Relaxed structures: I4/mcm Pt3Ge(112) on Pnma PtSi(101)

2 cells of Pt3Ge(112) on 3 of PtSi(101), with [1-10] along [10-1]; the film is strained by +4.6% and −3.1% in the plane and +0.1% along its normal. The learned potential PET-MAD placed the film on the substrate, for up to three pairs of terminations. DFT then relaxed up to 6 Å on each side of the interface, with the rest of the substrate held and the rest of the film rigid, and the same atoms of each slab alone.

The interface (20 Ge, 96 Pt and 36 Si atoms), relaxed in r2SCAN+rVV10:
152
Lattice="0 8.1648 0 -10.8184 0 0 0 0 38.4" pbc="T T F"
Si -9.918 5.942 6.557
Si -6.311 5.942 6.557
Si -2.705 5.942 6.557
Pt -9.918 0.203 6.689
Pt -6.312 0.203 6.689
Pt -2.706 0.203 6.689
Pt -8.12 4.354 6.653
Pt -4.514 4.354 6.653
Pt -0.908 4.354 6.653
Si -9.919 2.577 7.218
Si -6.313 2.577 7.218
Si -2.707 2.577 7.218
Si -8.114 0.484 8.123
Si -4.508 0.484 8.123
Si -0.901 0.484 8.123
Si -8.106 5.231 8.797
Si -4.5 5.231 8.797
Si -0.893 5.231 8.797
Pt -8.121 2.79 9.052
Pt -4.515 2.79 9.052
Pt -0.909 2.79 9.052
Pt -9.908 6.804 9.08
Pt -6.302 6.804 9.08
Pt -2.696 6.804 9.08
Pt -8.108 0.395 10.575
Pt -4.502 0.395 10.575
Pt -0.896 0.395 10.575
Pt -9.922 4.449 10.635
Pt -6.316 4.449 10.635
Pt -2.71 4.449 10.635
Si -9.914 2.035 10.752
Si -6.308 2.035 10.752
Si -2.702 2.035 10.752
Si -9.917 6.823 11.455
Si -6.311 6.823 11.455
Si -2.705 6.823 11.455
Si -8.114 4.743 12.226
Si -4.508 4.743 12.226
Si -0.901 4.743 12.226
Si -8.114 1.379 12.893
Si -4.497 1.389 12.893
Si -0.912 1.389 12.909
Pt -8.109 7.134 13.041
Pt -4.49 7.145 13.04
Pt -9.905 3.019 13.085
Pt -6.322 3.044 13.076
Pt -2.715 3.016 13.083
Pt -0.908 7.154 13.059
Pt -9.91 0.671 14.63
Pt -6.287 0.657 14.567
Pt -8.121 4.825 14.618
Pt -4.5 4.816 14.596
Pt -0.922 4.782 14.568
Pt -2.708 0.703 14.665
Si -9.993 6.397 14.866
Si -6.254 6.408 14.904
Si -2.703 6.376 15.044
Si -9.939 3.093 15.502
Si -6.252 3.068 15.486
Si -2.688 3.18 15.541
Si -8.071 0.962 16.276
Si -4.558 0.996 16.362
Si -0.911 1.077 16.417
Si -8.048 5.849 16.922
Pt -8.078 3.259 16.958
Pt -4.519 3.37 17.042
Pt -10.072 7.497 17.006
Pt -6.356 7.574 17.027
Pt -0.859 3.445 17.056
Pt -2.64 7.625 17.089
Si -0.969 5.858 17.78
Pt -9.628 5.054 18.414
Si -4.067 5.426 18.412
Pt -6.402 5.027 18.487
Ge -9.179 1.117 18.693
Ge -3.312 1.301 18.72
Pt -2.607 3.622 19.185
Pt -4.961 7.543 19.344
Pt -7.747 7.285 19.465
Pt -5.28 2.572 19.624
Pt -10.796 2.776 19.596
Pt -2.338 6.643 19.61
Pt -8.023 3.097 19.677
Pt -10.513 7.332 19.723
Ge -6.399 0.797 20.904
Pt -4.488 4.983 20.857
Ge -0.921 0.918 20.957
Ge -1.327 4.825 20.999
Ge -6.908 5.011 20.966
Pt -3.308 0.786 21.131
Pt -9.783 4.997 21.195
Pt -8.826 0.947 21.265
Pt -2.647 3.293 22.334
Pt -5.261 7.225 22.331
Pt -10.747 2.689 22.411
Pt -5.301 2.688 22.371
Pt -7.956 3.307 22.437
Pt -2.574 6.539 22.375
Pt -7.945 6.683 22.357
Pt -10.719 7.269 22.435
Pt -7.101 0.88 23.647
Pt -1.763 0.882 23.633
Ge -4.166 0.882 23.7
Ge -9.515 0.894 23.775
Ge -9.132 4.998 23.835
Ge -3.745 4.939 23.853
Pt -6.175 4.97 23.945
Pt -0.766 4.97 23.945
Pt -10.748 2.498 25.167
Pt -5.339 2.498 25.167
Pt -8.042 3.087 25.169
Pt -2.633 3.087 25.169
Pt -8.04 6.849 25.168
Pt -2.631 6.849 25.168
Pt -10.746 7.441 25.168
Pt -5.337 7.441 25.168
Pt -9.909 4.968 26.39
Pt -4.5 4.968 26.39
Ge -6.921 4.969 26.469
Ge -1.512 4.969 26.469
Ge -6.518 0.886 26.665
Ge -1.109 0.886 26.665
Pt -8.924 0.883 26.762
Pt -3.514 0.883 26.762
Pt -10.692 2.737 27.983
Pt -5.283 2.737 27.983
Pt -7.985 3.43 28.044
Pt -2.576 3.43 28.044
Pt -7.989 6.508 28.042
Pt -2.579 6.508 28.042
Pt -10.698 7.2 27.985
Pt -5.289 7.2 27.985
Ge -9.838 4.968 28.923
Ge -4.429 4.968 28.923
Pt -7.122 0.888 29.038
Pt -1.713 0.888 29.038
Ge -9.561 0.885 29.492
Ge -4.152 0.885 29.492
Pt -6.665 4.97 29.995
Pt -1.256 4.97 29.995
Pt -5.51 2.538 30.772
Pt -0.101 2.538 30.772
Pt -8.222 2.773 30.752
Pt -2.813 2.773 30.752
Pt -8.222 7.165 30.751
Pt -2.813 7.165 30.751
Pt -5.511 7.401 30.774
Pt -0.102 7.401 30.774
Pt -9.582 4.971 31.248
Pt -4.172 4.971 31.248
Ge -7.05 0.887 31.836
Ge -1.641 0.887 31.836

The strained slab of I4/mcm Pt3Ge(112) alone (20 Ge and 60 Pt atoms), relaxed in r2SCAN+rVV10:
80
Lattice="0 8.1648 0 -10.8184 0 0 0 0 26.88" pbc="T T F"
Ge -8.91 0.878 6.812
Ge -3.312 0.878 6.927
Pt -9.036 4.96 7.186
Pt -6.254 4.96 7.316
Ge -0.742 4.96 7.587
Pt -7.616 2.765 7.814
Pt -7.616 7.155 7.813
Pt -4.912 2.57 7.852
Pt -10.315 2.653 7.947
Pt -10.315 7.266 7.947
Pt -4.912 7.35 7.852
Pt -2.206 2.994 7.98
Pt -2.205 6.926 7.98
Pt -3.933 4.96 8.834
Ge -0.925 0.877 8.927
Ge -6.312 0.877 9.022
Pt -8.754 0.877 9.51
Pt -3.296 0.878 9.539
Pt -10.006 4.959 9.636
Ge -6.31 4.959 9.676
Pt -10.773 2.558 10.64
Pt -5.292 2.664 10.603
Pt -7.96 3.307 10.588
Pt -2.572 3.385 10.648
Pt -2.571 6.535 10.647
Pt -7.96 6.611 10.587
Pt -5.291 7.255 10.603
Pt -10.773 7.361 10.64
Pt -7.09 0.876 11.9
Pt -1.72 0.876 11.947
Ge -9.479 0.877 12.018
Ge -4.097 0.877 12.012
Ge -9.119 4.959 12.084
Ge -3.7 4.959 12.094
Pt -6.145 4.959 12.183
Pt -0.736 4.959 12.183
Pt -10.719 2.488 13.405
Pt -5.309 2.488 13.405
Pt -8.013 3.077 13.408
Pt -2.603 3.077 13.408
Pt -8.011 6.839 13.406
Pt -2.602 6.839 13.406
Pt -10.716 7.43 13.406
Pt -5.307 7.43 13.406
Pt -9.88 4.957 14.628
Pt -4.47 4.957 14.628
Ge -6.891 4.958 14.707
Ge -1.482 4.958 14.707
Ge -6.488 0.876 14.903
Ge -1.079 0.876 14.903
Pt -8.894 0.873 15
Pt -3.485 0.873 15
Pt -10.663 2.727 16.221
Pt -5.254 2.727 16.221
Pt -10.669 7.19 16.223
Pt -5.26 7.19 16.223
Pt -7.955 3.42 16.282
Pt -2.546 3.42 16.282
Pt -7.959 6.498 16.28
Pt -2.55 6.498 16.28
Ge -9.808 4.957 17.161
Ge -4.399 4.957 17.161
Pt -7.093 0.878 17.276
Pt -1.684 0.878 17.276
Ge -9.531 0.874 17.73
Ge -4.122 0.874 17.73
Pt -6.636 4.96 18.234
Pt -1.227 4.96 18.234
Pt -5.48 2.528 19.01
Pt -0.071 2.528 19.01
Pt -8.193 2.763 18.99
Pt -2.784 2.763 18.99
Pt -8.193 7.155 18.989
Pt -2.783 7.155 18.989
Pt -5.482 7.391 19.013
Pt -0.072 7.391 19.013
Pt -9.552 4.961 19.486
Pt -4.143 4.961 19.486
Ge -7.021 0.877 20.074
Ge -1.611 0.877 20.074

The interface (20 Ge, 96 Pt and 36 Si atoms), relaxed in r2SCAN+rVV10:
152
Lattice="0 8.1648 0 -10.8184 0 0 0 0 38.4" pbc="T T F"
Si -9.918 5.942 6.503
Si -6.311 5.942 6.503
Si -2.705 5.942 6.503
Pt -9.918 0.203 6.635
Pt -6.312 0.203 6.635
Pt -2.706 0.203 6.635
Pt -8.12 4.354 6.599
Pt -4.514 4.354 6.599
Pt -0.908 4.354 6.599
Si -9.919 2.577 7.164
Si -6.313 2.577 7.164
Si -2.707 2.577 7.164
Si -8.114 0.484 8.069
Si -4.508 0.484 8.069
Si -0.901 0.484 8.069
Si -8.106 5.231 8.743
Si -4.5 5.231 8.743
Si -0.893 5.231 8.743
Pt -8.121 2.79 8.998
Pt -4.515 2.79 8.998
Pt -0.909 2.79 8.998
Pt -9.908 6.804 9.026
Pt -6.302 6.804 9.026
Pt -2.696 6.804 9.026
Pt -8.108 0.395 10.521
Pt -4.502 0.395 10.521
Pt -0.896 0.395 10.521
Pt -9.922 4.449 10.581
Pt -6.316 4.449 10.581
Pt -2.71 4.449 10.581
Si -9.914 2.035 10.699
Si -6.308 2.035 10.699
Si -2.702 2.035 10.699
Si -9.917 6.823 11.401
Si -6.311 6.823 11.401
Si -2.705 6.823 11.401
Si -8.114 4.743 12.172
Si -4.508 4.743 12.172
Si -0.901 4.743 12.172
Si -8.123 1.372 12.846
Si -4.503 1.385 12.867
Si -0.904 1.391 12.861
Pt -9.909 3.049 13.003
Pt -6.346 3.014 13.004
Pt -2.695 2.991 13.039
Pt -8.123 7.136 12.993
Pt -4.492 7.155 13.008
Pt -0.895 7.165 13
Pt -4.512 4.766 14.489
Pt -0.89 4.833 14.505
Pt -6.295 0.599 14.607
Pt -9.924 0.724 14.563
Pt -8.136 4.84 14.563
Pt -2.674 0.661 14.714
Si -2.745 6.347 14.914
Si -9.951 6.448 14.885
Si -6.235 6.355 14.96
Si -6.295 3.036 15.402
Si -9.956 3.094 15.427
Si -2.693 3.187 15.476
Si -8.057 1.009 16.175
Si -4.544 0.935 16.37
Si -0.957 1.066 16.481
Pt -8.096 3.365 16.898
Pt -4.569 3.401 16.894
Pt -0.852 3.625 16.977
Si -8.13 5.796 17.003
Pt -9.834 7.524 16.991
Pt -2.919 7.213 17.095
Pt -6.178 7.142 17.175
Si -0.864 6.008 17.552
Si -4.485 5.66 18.127
Pt -2.638 1.554 18.298
Pt -8.049 1.13 18.495
Pt -5.281 1.344 18.567
Pt -10.765 1.523 18.607
Pt -9.643 4.839 18.652
Ge -1.441 3.456 19.488
Pt -3.98 3.72 19.483
Pt -0.03 7.161 19.577
Ge -7.918 3.338 19.694
Ge -2.431 7.601 19.671
Pt -5.344 7.127 19.902
Ge -7.736 7.404 20.004
Pt -6.182 4.698 20.814
Pt -3.832 1.066 21.039
Pt -6.546 1.511 21
Pt -9.261 0.944 21.063
Pt -1.103 1.309 21.116
Pt -0.705 5.07 21.127
Pt -8.776 5.55 21.087
Pt -3.3 5.749 21.059
Pt -2.691 3.282 22.218
Ge -10.595 3.117 22.286
Ge -5.086 3.119 22.324
Pt -8.214 3.185 22.387
Ge -10.117 7.2 22.452
Ge -4.625 7.293 22.49
Pt -7.053 7.263 22.571
Pt -1.727 7.289 22.692
Pt -9.026 0.918 23.843
Pt -3.605 1.006 23.845
Pt -6.33 1.556 23.827
Pt -6.287 4.782 23.769
Pt -3.615 5.384 23.839
Pt -0.903 1.577 23.869
Pt -0.888 4.783 23.861
Pt -9.001 5.409 23.857
Pt -5.448 7.275 25.049
Pt -0.039 7.275 25.049
Ge -7.869 7.276 25.128
Ge -2.459 7.276 25.128
Ge -7.466 3.194 25.323
Ge -2.057 3.194 25.323
Pt -9.887 3.195 25.396
Pt -4.478 3.195 25.396
Pt -9.052 0.723 26.618
Pt -3.642 0.723 26.618
Pt -6.346 1.312 26.621
Pt -0.936 1.312 26.621
Pt -6.344 5.074 26.619
Pt -0.934 5.074 26.619
Pt -9.049 5.666 26.619
Pt -3.64 5.666 26.619
Pt -8.192 3.222 27.864
Pt -2.783 3.222 27.864
Ge -10.614 3.285 27.899
Ge -5.205 3.285 27.899
Ge -10.166 7.202 28.158
Ge -4.756 7.202 28.158
Pt -7.177 7.256 28.212
Pt -1.767 7.256 28.212
Pt -9.028 0.938 29.269
Pt -3.619 0.938 29.269
Pt -6.329 1.628 29.295
Pt -0.92 1.628 29.295
Pt -8.983 5.369 29.526
Pt -3.574 5.369 29.526
Pt -6.317 4.783 29.612
Pt -0.908 4.783 29.612
Pt -10.771 7.23 30.613
Pt -5.362 7.23 30.613
Pt -9.834 3.125 30.812
Pt -4.425 3.125 30.812
Ge -7.785 7.121 30.759
Ge -2.376 7.121 30.759
Ge -7.463 3.142 31.056
Ge -2.054 3.142 31.056
Pt -8.893 0.759 31.892
Pt -3.483 0.759 31.892
Pt -6.207 1.277 31.932
Pt -0.798 1.277 31.932

The strained slab of I4/mcm Pt3Ge(112) alone (20 Ge and 60 Pt atoms), relaxed in r2SCAN+rVV10:
80
Lattice="0 8.1648 0 -10.8184 0 0 0 0 26.88" pbc="T T F"
Pt -9.237 1.291 6.877
Pt -3.828 1.291 6.878
Pt -6.507 1.764 6.901
Pt -1.098 1.765 6.901
Pt -10.198 3.707 7.593
Pt -4.79 3.707 7.593
Ge -7.927 7.515 7.578
Ge -2.518 7.515 7.578
Pt -5.556 7.469 7.724
Pt -0.146 7.469 7.724
Ge -7.846 3.511 7.875
Ge -2.438 3.511 7.875
Pt -9.124 5.853 8.948
Pt -3.715 5.853 8.948
Pt -6.482 5.217 9.052
Pt -1.072 5.217 9.052
Pt -9.017 0.692 9.449
Pt -3.608 0.692 9.449
Pt -6.294 1.248 9.491
Pt -0.885 1.247 9.491
Ge -10.534 3.303 10.117
Ge -5.125 3.303 10.117
Pt -8.114 3.159 10.38
Pt -2.705 3.158 10.38
Ge -10.189 7.184 10.803
Ge -4.78 7.183 10.803
Pt -7.211 7.185 10.859
Pt -1.802 7.185 10.859
Pt -6.247 4.69 11.911
Pt -0.837 4.69 11.911
Pt -8.987 5.314 11.96
Pt -3.578 5.314 11.96
Pt -8.931 1.03 12.104
Pt -3.522 1.029 12.104
Pt -6.223 1.596 12.105
Pt -0.814 1.596 12.106
Pt -5.41 7.276 13.243
Pt -0.001 7.276 13.243
Ge -7.831 7.277 13.321
Ge -2.422 7.277 13.321
Ge -7.428 3.195 13.517
Ge -2.019 3.195 13.517
Pt -9.85 3.196 13.59
Pt -4.441 3.196 13.59
Pt -9.014 0.724 14.812
Pt -3.605 0.724 14.812
Pt -6.308 1.313 14.815
Pt -0.899 1.313 14.815
Pt -6.306 5.075 14.813
Pt -0.897 5.075 14.813
Pt -9.011 5.667 14.813
Pt -3.602 5.667 14.813
Pt -8.155 3.223 16.058
Pt -2.745 3.223 16.058
Ge -10.577 3.286 16.093
Ge -5.168 3.286 16.093
Ge -10.128 7.203 16.352
Ge -4.719 7.203 16.352
Pt -7.139 7.257 16.406
Pt -1.73 7.257 16.406
Pt -8.991 0.939 17.463
Pt -3.582 0.939 17.463
Pt -6.292 1.629 17.489
Pt -0.883 1.629 17.489
Pt -8.945 5.37 17.72
Pt -3.536 5.37 17.72
Pt -6.28 4.784 17.806
Pt -0.87 4.784 17.806
Pt -10.734 7.231 18.807
Pt -5.325 7.231 18.807
Pt -9.796 3.126 19.006
Pt -4.387 3.126 19.006
Ge -7.748 7.122 18.953
Ge -2.338 7.122 18.953
Ge -7.426 3.143 19.25
Ge -2.016 3.143 19.25
Pt -8.855 0.76 20.086
Pt -3.446 0.76 20.086
Pt -6.17 1.278 20.126
Pt -0.76 1.278 20.126

The interface (20 Ge, 96 Pt and 36 Si atoms), relaxed in r2SCAN+rVV10:
152
Lattice="0 8.1648 0 -10.8184 0 0 0 0 38.4" pbc="T T F"
Si -9.918 5.942 6.775
Si -6.311 5.942 6.775
Si -2.705 5.942 6.775
Pt -9.918 0.203 6.907
Pt -6.312 0.203 6.907
Pt -2.706 0.203 6.907
Pt -8.12 4.354 6.871
Pt -4.514 4.354 6.871
Pt -0.908 4.354 6.871
Si -9.919 2.577 7.436
Si -6.313 2.577 7.436
Si -2.707 2.577 7.436
Si -8.114 0.484 8.341
Si -4.508 0.484 8.341
Si -0.901 0.484 8.341
Si -8.106 5.231 9.015
Si -4.5 5.231 9.015
Si -0.893 5.231 9.015
Pt -8.121 2.79 9.27
Pt -4.515 2.79 9.27
Pt -0.909 2.79 9.27
Pt -9.908 6.804 9.298
Pt -6.302 6.804 9.298
Pt -2.696 6.804 9.298
Pt -8.108 0.395 10.793
Pt -4.502 0.395 10.793
Pt -0.896 0.395 10.793
Pt -9.922 4.449 10.853
Pt -6.316 4.449 10.853
Pt -2.71 4.449 10.853
Si -9.914 2.035 10.97
Si -6.308 2.035 10.97
Si -2.702 2.035 10.97
Si -9.917 6.823 11.673
Si -6.311 6.823 11.673
Si -2.705 6.823 11.673
Si -8.114 4.743 12.444
Si -4.508 4.743 12.444
Si -0.901 4.743 12.444
Si -8.117 1.382 13.121
Si -4.529 1.395 13.108
Si -0.911 1.387 13.098
Pt -9.94 3.023 13.318
Pt -6.343 3.035 13.311
Pt -2.723 3.032 13.302
Pt -8.09 7.141 13.302
Pt -4.497 7.139 13.271
Pt -0.896 7.144 13.279
Pt -9.885 0.642 14.846
Pt -2.715 0.637 14.806
Pt -4.535 4.79 14.819
Pt -0.936 4.762 14.831
Pt -6.243 0.657 14.863
Pt -8.144 4.722 14.868
Si -9.921 6.373 15.032
Si -6.331 6.381 15.072
Si -2.739 6.392 15.072
Si -9.876 3.002 15.748
Si -6.299 2.995 15.736
Si -2.721 3.024 15.714
Si -0.925 0.997 16.399
Si -8.142 0.907 16.633
Si -4.459 0.998 16.606
Si -0.952 5.747 17.149
Pt -0.89 3.291 17.229
Pt -4.499 3.407 17.231
Si -8.216 5.768 17.172
Pt -9.983 7.364 17.24
Pt -6.483 7.38 17.245
Pt -8.079 3.17 17.301
Pt -2.678 7.464 17.265
Si -4.507 5.884 17.39
Ge -0.596 0.685 18.847
Pt -2.664 4.963 18.776
Ge -5.472 0.808 18.997
Ge -6.006 4.431 19.06
Pt -9.779 2.47 19.347
Pt -8.328 5.013 19.425
Ge -0.049 4.616 19.48
Pt -4.764 6.669 19.762
Pt -7.173 2.336 19.891
Pt -1.66 2.65 19.943
Pt -4.361 2.849 19.956
Pt -10.173 6.941 20.01
Pt -7.375 7.517 20
Pt -2.129 7.397 20.068
Ge -3.481 5.04 21.318
Ge -8.502 0.968 21.51
Pt -0.077 0.995 21.474
Ge -2.982 1.073 21.461
Pt -6.31 5.051 21.461
Pt -5.404 0.86 21.59
Pt -1.075 5.126 21.632
Ge -8.699 5.081 21.901
Pt -7.303 2.799 22.77
Pt -10.044 3.311 22.812
Pt -4.567 3.377 22.801
Pt -4.544 6.705 22.819
Pt -10.042 6.861 22.822
Pt -7.281 7.33 22.816
Pt -1.894 2.817 22.851
Pt -1.92 7.411 22.863
Pt -9.079 1.003 24.108
Ge -6.085 0.999 24.125
Pt -3.694 1.008 24.096
Ge -0.675 0.999 24.125
Ge -5.682 5.081 24.321
Ge -0.273 5.081 24.321
Pt -8.103 5.082 24.394
Pt -2.694 5.082 24.394
Pt -7.267 2.61 25.616
Pt -1.858 2.61 25.616
Pt -9.971 3.199 25.618
Pt -4.561 3.199 25.618
Pt -9.969 6.962 25.617
Pt -4.56 6.962 25.617
Pt -7.265 7.553 25.617
Pt -1.856 7.553 25.617
Pt -6.428 5.08 26.839
Pt -1.019 5.08 26.839
Ge -8.864 5.081 26.925
Ge -3.454 5.081 26.925
Pt -10.783 0.997 27.156
Ge -8.352 0.999 27.193
Pt -5.374 0.997 27.156
Ge -2.943 0.999 27.193
Pt -7.147 2.882 28.383
Pt -1.738 2.882 28.383
Pt -9.843 3.33 28.401
Pt -4.434 3.33 28.401
Pt -9.854 6.826 28.403
Pt -4.445 6.826 28.403
Pt -7.16 7.274 28.383
Pt -1.75 7.274 28.383
Ge -5.939 5.072 29.288
Ge -0.53 5.072 29.288
Pt -8.749 0.998 29.67
Pt -3.34 0.998 29.67
Pt -8.318 5.082 30.039
Pt -2.908 5.082 30.039
Pt -7.139 2.672 31.078
Pt -1.73 2.672 31.078
Pt -9.809 3.063 31.106
Pt -4.4 3.063 31.106
Pt -9.808 7.1 31.106
Pt -4.399 7.1 31.106
Pt -7.136 7.487 31.076
Pt -1.727 7.487 31.076
Ge -5.465 0.998 31.601
Ge -0.056 0.998 31.601
Pt -6.045 5.08 31.617
Pt -0.636 5.08 31.617

The strained slab of I4/mcm Pt3Ge(112) alone (20 Ge and 60 Pt atoms), relaxed in r2SCAN+rVV10:
80
Lattice="0 8.1648 0 -10.8184 0 0 0 0 25.92" pbc="T T F"
Ge -5.764 0.956 6.656
Ge -0.355 0.956 6.655
Ge -5.74 5.038 6.669
Ge -0.331 5.038 6.669
Pt -8.3 5.038 6.968
Pt -2.891 5.038 6.968
Pt -10.04 3.039 7.608
Pt -4.631 3.039 7.607
Pt -10.041 7.037 7.607
Pt -4.632 7.036 7.607
Pt -7.34 2.621 7.718
Pt -1.932 2.621 7.718
Pt -7.341 7.454 7.717
Pt -1.932 7.454 7.717
Ge -8.507 0.955 9.099
Ge -3.098 0.955 9.1
Pt -5.524 0.954 9.209
Pt -0.115 0.954 9.209
Pt -6.289 5.036 9.15
Pt -0.879 5.036 9.15
Ge -8.713 5.036 9.382
Ge -3.304 5.036 9.382
Pt -7.315 2.767 10.528
Pt -1.906 2.767 10.528
Pt -10.025 3.314 10.509
Pt -4.616 3.314 10.509
Pt -10.026 6.758 10.507
Pt -4.617 6.758 10.507
Pt -7.316 7.305 10.528
Pt -1.906 7.305 10.528
Pt -9.122 0.953 11.756
Ge -6.119 0.953 11.809
Pt -3.713 0.953 11.756
Ge -0.71 0.953 11.809
Ge -5.716 5.036 12.005
Ge -0.307 5.036 12.005
Pt -8.137 5.037 12.077
Pt -2.728 5.037 12.077
Pt -7.302 2.565 13.3
Pt -1.892 2.565 13.3
Pt -10.005 3.154 13.302
Pt -4.596 3.154 13.302
Pt -10.003 6.916 13.3
Pt -4.594 6.916 13.3
Pt -7.299 7.508 13.3
Pt -1.89 7.508 13.3
Pt -6.462 5.035 14.523
Pt -1.053 5.035 14.523
Ge -8.898 5.035 14.609
Ge -3.489 5.035 14.609
Pt -10.817 0.952 14.84
Pt -5.408 0.952 14.84
Ge -8.386 0.953 14.877
Ge -2.977 0.953 14.877
Pt -7.182 2.837 16.067
Pt -1.773 2.837 16.067
Pt -9.877 3.285 16.084
Pt -4.468 3.285 16.084
Pt -9.889 6.781 16.087
Pt -4.479 6.781 16.087
Pt -7.194 7.229 16.066
Pt -1.785 7.229 16.066
Ge -5.973 5.027 16.971
Ge -0.564 5.027 16.971
Pt -8.783 0.952 17.354
Pt -3.374 0.952 17.354
Pt -8.352 5.037 17.723
Pt -2.943 5.037 17.723
Pt -7.174 2.627 18.762
Pt -1.764 2.627 18.762
Pt -9.844 3.018 18.79
Pt -4.434 3.018 18.79
Pt -9.842 7.055 18.79
Pt -4.433 7.055 18.79
Pt -7.171 7.441 18.759
Pt -1.761 7.441 18.759
Ge -5.499 0.953 19.285
Ge -0.09 0.953 19.285
Pt -6.08 5.035 19.301
Pt -0.67 5.035 19.301
